Crystal record: Li2ZnOSe (P4/mmm)

The formula and the starting structure were drawn at random, so another structure may well be more stable.

Method
The geometry is from PBE (VASP, 520 eV cutoff) under symmetry constraints. Single-point runs followed with the hybrid PBE0 (our DFT code) and r2SCAN (our DFT code). Values from the machine-learned potential MACE-MPA-0 follow a separate relaxation.

Computing times, on virtual CPUs of a shared Intel Xeon (Granite Rapids) server
Method | k-points | One run
PBE (VASP) | 6×6×6 | not given
r2SCAN (our DFT code) | 6×6×6 | 48 s on 1 CPU
PBE0 (our DFT code) | 4×4×3 | 37 s on 1 CPU
MACE-MPA-0 | n/a | under 1 s on 1 CPU
One run is the wall time to compute the 5-atom cell from scratch, at fixed geometry with those k-points, plus any analysis of its bands, orbitals and charges, which differs between methods.

The PBE0 k-mesh misses a band edge, which was reached by a step of 0.10 eV along the PBE bands.

Structure
The crystal is tetragonal (P4/mmm). Its primitive cell in extended XYZ format, in Å:
5
Lattice="3.9755 0 0 0 0 -3.9755 0 4.0806 0" pbc="T T T"
Li 0 2.04 -1.988
Li 1.988 2.04 0
O 1.988 2.04 -1.988
Zn 1.988 0 -1.988
Se 0 0 0

Li has 2 O at 1.99 and 4 Se at 2.85 Å; Zn has 2 O at 2.04 and 4 Se at 2.81 Å.

Properties
Band gap (eV): PBE gives 0.18, PBE0 gives 1.87, r2SCAN gives 0.71
Formation energy (eV/atom): PBE gives −1.316, MACE-MPA-0 gives −1.347
Volume per atom (Å³): PBE gives 12.90, MACE-MPA-0 gives 13.19
Bulk modulus (GPa): MACE-MPA-0 gives 70
Harmonic-mean electron mass (m_e): r2SCAN gives 0.210
Harmonic-mean hole mass (m_e): r2SCAN gives 0.35
Shear modulus (GPa): MACE-MPA-0 gives 41
Highest TO phonon at Γ (cm⁻¹): PBE gives 490, MACE-MPA-0 gives 497

Stability
At 0 K, PBE finds it unstable, with imaginary vibration at the zone centre (down to 28i cm⁻¹).